Relaxed structures from a DFT study of CH2OH adsorbed on Mo(110) precovered with 4.5 N(CH3)2 per nm²

They can include metastable forms and reference structures, such as a clean host or a free molecule. Learned potentials proposed many of the starting structures, and made any amorphous part.

A slab (C11H33Mo64N5O), relaxed in rev-vdW-DF2 with the first 32 atoms held:
114
Lattice="10.9074 0 0 -3.6358 10.2836 0 0 0 22.5" pbc="T T F"
Mo 0 0 6
Mo 2.727 0 6
Mo 5.454 0 6
Mo 8.181 0 6
Mo -0.909 2.571 6
Mo 1.818 2.571 6
Mo 4.545 2.571 6
Mo 7.272 2.571 6
Mo -1.818 5.142 6
Mo 0.909 5.142 6
Mo 3.636 5.142 6
Mo 6.363 5.142 6
Mo -2.727 7.713 6
Mo 0 7.713 6
Mo 2.727 7.713 6
Mo 5.454 7.713 6
Mo 0.909 1.285 8.226
Mo 3.636 1.285 8.226
Mo 6.363 1.285 8.226
Mo 9.089 1.285 8.226
Mo 0 3.856 8.226
Mo 2.727 3.856 8.226
Mo 5.454 3.856 8.226
Mo 8.181 3.856 8.226
Mo -0.909 6.427 8.226
Mo 1.818 6.427 8.226
Mo 4.545 6.427 8.226
Mo 7.272 6.427 8.226
Mo -1.818 8.998 8.226
Mo 0.909 8.998 8.226
Mo 3.636 8.998 8.226
Mo 6.363 8.998 8.226
Mo -1.802 5.132 10.447
Mo 0.923 5.14 10.434
Mo -0.018 7.734 10.441
Mo -3.613 10.271 10.447
Mo -0.893 10.269 10.441
Mo 1.819 2.586 10.453
Mo 4.538 2.576 10.454
Mo 7.247 2.591 10.475
Mo 9.969 2.596 10.476
Mo 3.653 5.128 10.463
Mo 6.393 5.105 10.494
Mo 2.712 7.733 10.478
Mo 5.419 7.742 10.49
Mo 8.145 7.737 10.473
Mo 4.584 10.243 10.488
Mo 1.842 10.26 10.481
Mo 0.881 1.28 12.524
Mo 6.416 1.253 12.543
Mo 9.089 1.252 12.534
Mo -0.936 6.433 12.512
Mo 1.832 6.415 12.509
Mo 7.267 6.434 12.543
Mo 3.672 1.308 12.581
Mo -0.016 3.809 12.629
Mo 2.735 3.857 12.634
Mo 4.565 6.413 12.554
Mo 5.491 3.865 12.749
Mo -1.797 8.97 12.673
Mo 0.866 9.046 12.671
Mo 8.205 3.867 12.894
Mo 3.582 8.991 12.937
Mo 6.388 8.984 12.938
C 3.603 2.909 14.468
N -1.088 4.044 14.508
N 1.917 8.738 14.532
N -2.865 9.234 14.536
H 0.731 1.115 14.626
H 1.646 3.133 14.635
N 6.742 3.696 14.559
H -0.968 6.214 14.617
H 2.111 6.564 14.637
N 4.971 8.81 14.608
H 6.865 1.57 14.734
H 3.599 1.816 14.748
H 4.689 6.679 14.81
H 4.454 3.362 14.991
O 2.447 3.588 15.033
H 6.752 5.752 15.007
H 5.218 0.455 15.138
H 8.729 0.577 15.077
H 9.794 2.023 15.117
H 8.083 7.209 15.138
C 1 0.217 15.233
C -0.864 5.291 15.234
C 1.729 7.451 15.206
C 6.722 2.474 15.362
H 0.667 7.305 15.45
C 4.927 7.585 15.41
H 2.055 0.316 15.549
C -0.923 3.013 15.539
C 6.633 4.792 15.524
C -2.614 8.201 15.549
C 1.519 9.728 15.545
C 4.99 9.899 15.59
H 0.15 5.299 15.675
H 5.777 2.37 15.93
H 5.885 7.399 15.918
H -1.556 8.22 15.884
H 0.473 9.552 15.865
H 0.1 3.024 15.967
H 5.643 4.796 16.03
H 0.366 0.315 16.137
H 7.538 2.458 16.103
H -1.593 5.429 16.057
H 2.29 7.399 16.16
H 4.154 7.663 16.192
H 4.061 9.923 16.185
H 7.402 4.703 16.315
H 5.83 9.774 16.297
H 9.299 3.191 16.39
H 7.668 8.367 16.45
H 2.148 9.654 16.456

A slab (C11H33Mo64N5O), relaxed in rev-vdW-DF2 with the first 32 atoms held:
114
Lattice="10.9074 0 0 -3.6358 10.2836 0 0 0 22.5" pbc="T T F"
Mo 0 0 6
Mo 2.727 0 6
Mo 5.454 0 6
Mo 8.181 0 6
Mo -0.909 2.571 6
Mo 1.818 2.571 6
Mo 4.545 2.571 6
Mo 7.272 2.571 6
Mo -1.818 5.142 6
Mo 0.909 5.142 6
Mo 3.636 5.142 6
Mo 6.363 5.142 6
Mo -2.727 7.713 6
Mo 0 7.713 6
Mo 2.727 7.713 6
Mo 5.454 7.713 6
Mo 0.909 1.285 8.226
Mo 3.636 1.285 8.226
Mo 6.363 1.285 8.226
Mo 9.089 1.285 8.226
Mo 0 3.856 8.226
Mo 2.727 3.856 8.226
Mo 5.454 3.856 8.226
Mo 8.181 3.856 8.226
Mo -0.909 6.427 8.226
Mo 1.818 6.427 8.226
Mo 4.545 6.427 8.226
Mo 7.272 6.427 8.226
Mo -1.818 8.998 8.226
Mo 0.909 8.998 8.226
Mo 3.636 8.998 8.226
Mo 6.363 8.998 8.226
Mo 1.798 2.584 10.44
Mo 0.929 5.122 10.44
Mo -0.009 7.717 10.427
Mo -0.906 10.281 10.444
Mo 4.52 2.587 10.452
Mo 7.232 2.607 10.485
Mo 9.977 2.587 10.481
Mo -1.803 5.12 10.466
Mo 3.668 5.115 10.475
Mo 6.395 5.104 10.489
Mo 2.711 7.729 10.451
Mo 5.413 7.747 10.482
Mo 8.15 7.726 10.458
Mo -3.632 10.277 10.466
Mo 1.846 10.256 10.472
Mo 4.572 10.254 10.488
Mo 3.645 1.277 12.507
Mo 6.37 1.31 12.537
Mo 9.046 1.316 12.547
Mo -0.913 6.427 12.517
Mo 1.844 6.425 12.512
Mo 4.557 6.441 12.537
Mo 7.246 6.437 12.542
Mo 0.858 1.294 12.606
Mo -1.786 8.926 12.577
Mo 0.042 3.821 12.674
Mo 2.71 3.895 12.675
Mo 0.899 9.04 12.661
Mo 6.391 8.992 12.823
Mo 5.43 3.861 12.931
Mo 8.235 3.859 12.934
Mo 3.608 8.996 12.918
N 3.772 3.64 14.542
N -1.02 4.137 14.53
N 1.978 8.815 14.523
C -2.895 9.384 14.495
H 3.702 1.475 14.645
N 6.846 4.023 14.605
H -1.181 6.315 14.632
H 1.875 6.653 14.64
H -1.827 8.974 14.614
N 5.05 9.129 14.576
O 0.847 0.564 14.776
H 8.623 0.962 14.786
H 7.106 6.152 14.813
H 5.006 7.064 14.98
H 5.576 0.562 15.094
H 6.737 1.968 15.065
H 3.724 5.67 15.126
H 1.691 0.738 15.242
H -0.738 2.13 15.169
C -0.821 5.42 15.205
C 3.544 2.39 15.262
C 1.74 7.574 15.252
C 8.726 0.049 15.405
C 6.884 5.244 15.414
H 7.515 8.919 15.358
C -0.637 3.145 15.546
C 3.522 4.681 15.547
H 0.241 5.55 15.461
C 5.102 8.015 15.519
C 1.737 9.861 15.522
C 6.84 2.929 15.581
H 2.511 2.373 15.667
H 0.71 7.562 15.653
H 0.423 3.289 15.842
H 2.465 4.66 15.884
H 5.928 5.419 15.93
H 0.68 9.84 15.864
H 9.672 0.115 15.974
H 7.895 0.072 16.131
H 4.231 2.267 16.122
H 2.436 7.449 16.106
H 6.06 7.989 16.081
H 7.774 2.905 16.168
H 7.664 5.168 16.191
H -1.393 5.478 16.153
H 6.007 3.049 16.298
H 4.296 8.094 16.273
H 4.15 4.526 16.449
H 2.369 9.71 16.421
H 9.667 3.265 16.47

A slab (C11H33Mo64N5O), relaxed in rev-vdW-DF2 with the first 32 atoms held:
114
Lattice="10.9074 0 0 -3.6358 10.2836 0 0 0 22.5" pbc="T T F"
Mo 0 0 6
Mo 2.727 0 6
Mo 5.454 0 6
Mo 8.181 0 6
Mo -0.909 2.571 6
Mo 1.818 2.571 6
Mo 4.545 2.571 6
Mo 7.272 2.571 6
Mo -1.818 5.142 6
Mo 0.909 5.142 6
Mo 3.636 5.142 6
Mo 6.363 5.142 6
Mo -2.727 7.713 6
Mo 0 7.713 6
Mo 2.727 7.713 6
Mo 5.454 7.713 6
Mo 0.909 1.285 8.226
Mo 3.636 1.285 8.226
Mo 6.363 1.285 8.226
Mo 9.089 1.285 8.226
Mo 0 3.856 8.226
Mo 2.727 3.856 8.226
Mo 5.454 3.856 8.226
Mo 8.181 3.856 8.226
Mo -0.909 6.427 8.226
Mo 1.818 6.427 8.226
Mo 4.545 6.427 8.226
Mo 7.272 6.427 8.226
Mo -1.818 8.998 8.226
Mo 0.909 8.998 8.226
Mo 3.636 8.998 8.226
Mo 6.363 8.998 8.226
Mo 8.164 0.013 10.436
Mo 4.569 2.561 10.439
Mo 7.289 2.558 10.437
Mo 6.342 5.157 10.433
Mo 5.473 7.704 10.435
Mo 2.696 0.03 10.487
Mo 5.424 0.025 10.476
Mo 10.895 0.023 10.47
Mo -0.88 2.548 10.478
Mo 1.857 2.539 10.499
Mo 0.871 5.175 10.503
Mo 3.602 5.176 10.469
Mo 9.074 5.157 10.454
Mo -2.694 7.68 10.47
Mo 0.038 7.672 10.491
Mo 2.742 7.694 10.457
Mo 2.696 3.855 12.549
Mo 5.425 3.863 12.501
Mo 8.192 3.854 12.511
Mo -1.799 8.971 12.522
Mo 0.891 8.969 12.532
Mo 3.627 9.008 12.516
Mo 6.369 8.983 12.512
Mo 0.021 3.873 12.551
Mo 6.392 1.246 12.667
Mo 9.045 1.336 12.667
Mo 4.566 6.381 12.667
Mo 7.238 6.473 12.661
Mo 0.87 1.228 12.87
Mo 3.626 1.33 12.87
Mo -0.946 6.385 12.945
Mo 1.847 6.478 12.953
N 10.129 1.167 14.505
N 5.28 1.5 14.48
N 8.302 6.257 14.525
N 3.503 6.627 14.531
H 1.375 0.492 14.647
H 5.345 3.665 14.611
N 0.442 6.498 14.632
C 2.399 1.025 14.7
H 8.093 4.098 14.669
H 3.678 8.793 14.67
H 6.399 9.302 14.678
H 0.085 8.582 14.843
H -0.843 3.224 14.966
H 1.779 9.747 15.006
H 2.031 2.876 15.089
H 0.774 4.455 15.066
H 3.385 4.589 15.125
H -2.481 8.303 15.101
H 2.947 0.222 15.219
C 5.407 2.744 15.235
C 7.983 5.033 15.264
C 3.812 7.858 15.262
C 6.362 10.228 15.293
C 5.462 0.446 15.483
C 9.998 2.259 15.48
C 3.733 5.555 15.512
C 8.075 7.339 15.496
C 0.347 7.703 15.462
O 2.307 2.107 15.639
H 6.937 5.063 15.621
C 0.523 5.388 15.59
H 4.861 7.845 15.611
H 6.997 7.43 15.735
H 6.383 2.779 15.756
H 4.81 5.471 15.754
H 5.397 10.215 15.834
H 6.452 0.541 15.974
H 9.011 2.211 15.985
H 4.591 2.84 15.975
H 1.293 7.892 15.993
H 7.179 10.132 16.039
H 8.634 4.895 16.149
H -0.431 5.261 16.127
H -0.117 2.199 16.248
H -0.438 7.603 16.23
H 3.168 7.984 16.156
H 4.69 0.513 16.277
H 1.298 5.575 16.351
H 3.211 5.769 16.464
H -2.312 7.128 16.451

A slab (C10H30Mo64N5), relaxed in rev-vdW-DF2 with the first 32 atoms held:
109
Lattice="10.9074 0 0 -3.6358 10.2836 0 0 0 22.5" pbc="T T F"
Mo 0 0 6
Mo 2.727 0 6
Mo 5.454 0 6
Mo 8.181 0 6
Mo -0.909 2.571 6
Mo 1.818 2.571 6
Mo 4.545 2.571 6
Mo 7.272 2.571 6
Mo -1.818 5.142 6
Mo 0.909 5.142 6
Mo 3.636 5.142 6
Mo 6.363 5.142 6
Mo -2.727 7.713 6
Mo 0 7.713 6
Mo 2.727 7.713 6
Mo 5.454 7.713 6
Mo 0.909 1.285 8.226
Mo 3.636 1.285 8.226
Mo 6.363 1.285 8.226
Mo 9.089 1.285 8.226
Mo 0 3.856 8.226
Mo 2.727 3.856 8.226
Mo 5.454 3.856 8.226
Mo 8.181 3.856 8.226
Mo -0.909 6.427 8.226
Mo 1.818 6.427 8.226
Mo 4.545 6.427 8.226
Mo 7.272 6.427 8.226
Mo -1.818 8.998 8.226
Mo 0.909 8.998 8.226
Mo 3.636 8.998 8.226
Mo 6.363 8.998 8.226
Mo 1.803 2.579 10.437
Mo 4.524 2.582 10.446
Mo 0.928 5.132 10.441
Mo -3.627 10.279 10.448
Mo -0.903 10.266 10.447
Mo 7.236 2.609 10.491
Mo 9.972 2.6 10.472
Mo -1.802 5.125 10.478
Mo 3.671 5.113 10.47
Mo 6.397 5.106 10.483
Mo -0.016 7.722 10.452
Mo 2.707 7.73 10.456
Mo 5.425 7.744 10.482
Mo 8.167 7.724 10.455
Mo 1.845 10.257 10.481
Mo 4.568 10.269 10.467
Mo 0.904 1.263 12.535
Mo 3.644 1.268 12.529
Mo 6.362 1.308 12.54
Mo 9.063 1.297 12.532
Mo 1.847 6.423 12.519
Mo 4.552 6.412 12.531
Mo -0.926 6.464 12.536
Mo 7.254 6.441 12.552
Mo -1.838 9.004 12.61
Mo 0.051 3.837 12.655
Mo 2.711 3.888 12.671
Mo 0.893 9.041 12.682
Mo 6.367 8.95 12.702
Mo 5.446 3.844 12.935
Mo 8.257 3.845 12.931
Mo 3.617 8.996 12.896
N 3.782 3.587 14.525
N -0.951 4.042 14.538
N 2.041 8.804 14.506
N 5.16 9.146 14.507
H 3.758 1.405 14.62
N 6.868 4.019 14.605
H 1.932 6.64 14.643
H 8.787 1.003 14.694
H -1.259 6.181 14.715
H 7.103 6.154 14.797
H 5.677 0.56 15.049
H -0.33 2.058 14.991
H 5.062 7.097 14.987
H 6.886 1.963 15.079
H 3.774 5.609 15.143
C 3.531 2.319 15.218
C 8.959 0.082 15.293
C -0.819 5.31 15.261
C 1.842 7.566 15.257
C 6.881 5.249 15.401
H 2.478 2.242 15.544
C -0.473 3.024 15.491
C 3.544 4.617 15.545
H 0.239 5.513 15.486
C 5.265 8.056 15.48
C 1.884 9.863 15.51
C 6.889 2.932 15.589
H 9.973 0.131 15.733
H 0.838 7.559 15.72
H 0.505 3.33 15.911
H 2.485 4.615 15.875
H 5.918 5.419 15.905
H 6.28 8.011 15.922
H 0.864 9.845 15.945
H 8.22 0.139 16.118
H 4.176 2.208 16.113
H 2.595 7.446 16.061
H 7.795 2.985 16.22
H 7.654 5.195 16.186
H -1.359 5.289 16.229
H 9.741 2.895 16.346
H 6.016 2.993 16.264
H 4.543 8.198 16.308
H 2.604 9.73 16.341
H 4.162 4.431 16.447
